Relaxed structures: Fm-3m LaSe(100) on I4/mmm Ba2ZrO4(001)

1 cell of LaSe(100) on 1 of Ba2ZrO4(001), with [01-1] along [010]; the film is strained by −2.8% and −2.8% in the plane and +0.8% along its normal. The learned potential PET-MAD placed the film on the substrate, for up to three pairs of terminations. DFT then relaxed up to 6 Å on each side of the interface, with the rest of the substrate held and the rest of the film rigid, and the same atoms of each slab alone.

The interface (6 Ba, 4 La, 12 O, 4 Se and 3 Zr atoms), relaxed in r2SCAN+rVV10:
29
Lattice="4.1816 0 0 0 4.1816 0 0 0 43.2" pbc="T T F"
O 4.17 0.004 6.724
Ba 2.094 2.093 6.842
Zr 4.179 0.002 8.789
O 4.175 2.093 8.794
O 2.086 4.179 8.792
Ba 2.088 2.091 10.797
O 4.176 0.008 10.939
O 2.091 2.091 13.402
Ba 0 0 13.538
O 2.091 0 15.52
O 0 2.091 15.52
Zr 2.091 2.091 15.52
Ba 0 0 17.503
O 2.091 2.091 17.639
O 0.001 4.175 20.136
Ba 2.092 2.086 20.248
O 0.001 2.084 22.23
Zr 0.001 4.175 22.245
O 2.092 4.175 22.23
Ba 2.092 2.084 24.154
O 0.002 4.174 24.393
La 0.003 4.171 26.956
Se 2.094 2.08 27.215
Se 0.004 4.168 30.109
La 2.095 2.077 30.26
Se 2.095 2.077 33.205
La 0.004 4.167 33.258
La 2.094 2.082 36.124
Se 0.004 4.173 36.458

The strained slab of Fm-3m LaSe(100) alone (4 La and 4 Se atoms), relaxed in r2SCAN+rVV10:
8
Lattice="4.1816 0 0 0 4.1816 0 0 0 23.04" pbc="T T F"
Se 2.099 2.072 6.771
La 0.009 4.163 7.146
La 2.1 2.069 9.979
Se 0.009 4.16 10.059
Se 2.101 2.067 13.011
La 0.01 4.157 13.064
La 2.1 2.072 15.929
Se 0.01 4.163 16.263
